Relaxed point defects in Zr2TaC3 (I4/mmm)

Each is one defect in a periodic cell, named by the atoms that it adds and removes. Nearby atoms may have rearranged, and its site needn't be the most stable one. Unless it was free, the lattice is the bulk crystal's, which may come from another functional.

Se in place of one C atom (C26SeTa9Zr18), relaxed in r2SCAN:
54
Lattice="-4.9064 -4.9064 -6.9181 -4.9064 4.9064 -6.9181 4.9064 4.9064 -6.9181" pbc="T T T"
C -4.901 4.909 -18.529
Zr -4.902 4.909 -16.334
Zr -8.176 1.635 -16.123
Zr -4.902 1.638 -16.131
Zr -1.628 1.635 -16.123
C -6.543 3.268 -16.067
C -3.261 3.268 -16.067
Zr -1.631 4.909 -16.13
C -3.261 6.55 -16.067
Zr -1.628 8.183 -16.123
Ta -9.809 0.002 -13.835
Ta -6.499 0.002 -13.835
Ta -3.303 0.004 -13.835
C -8.198 1.612 -13.835
C -4.902 1.632 -13.835
C -1.604 1.612 -13.835
Ta -6.716 3.096 -13.835
Ta -3.088 3.094 -13.835
Se -4.901 4.909 -13.835
C -1.625 4.909 -13.835
Ta -3.087 6.724 -13.835
C -1.605 8.206 -13.835
C -6.535 0.002 -11.597
C -3.269 0.003 -11.597
C -6.543 3.268 -11.603
C -3.261 3.268 -11.602
C 0.004 3.276 -11.597
C 0.005 6.542 -11.597
C -3.261 6.55 -11.602
Zr -8.176 1.635 -11.546
Zr -4.902 1.638 -11.539
Zr -1.628 1.635 -11.546
Zr -1.631 4.909 -11.539
Zr -1.628 8.183 -11.546
Zr -4.902 4.909 -11.335
C -4.902 -1.63 -9.154
Zr -3.266 0.002 -9.213
C -4.902 1.636 -9.154
Zr -3.269 3.276 -9.205
Zr 0.005 3.273 -9.212
C -1.628 4.909 -9.154
C 1.638 4.909 -9.154
C -1.637 1.644 -9.149
C -4.901 4.909 -9.14
Ta -4.903 -1.595 -6.916
C -3.273 0.002 -6.916
Ta -4.9 1.601 -6.916
Ta -1.81 1.816 -6.917
C -3.292 3.3 -6.916
C 0.004 3.279 -6.916
C -1.637 1.644 -4.684
Zr -3.266 0.002 -4.62
Zr -3.269 3.277 -4.628
Zr 0.005 3.273 -4.621
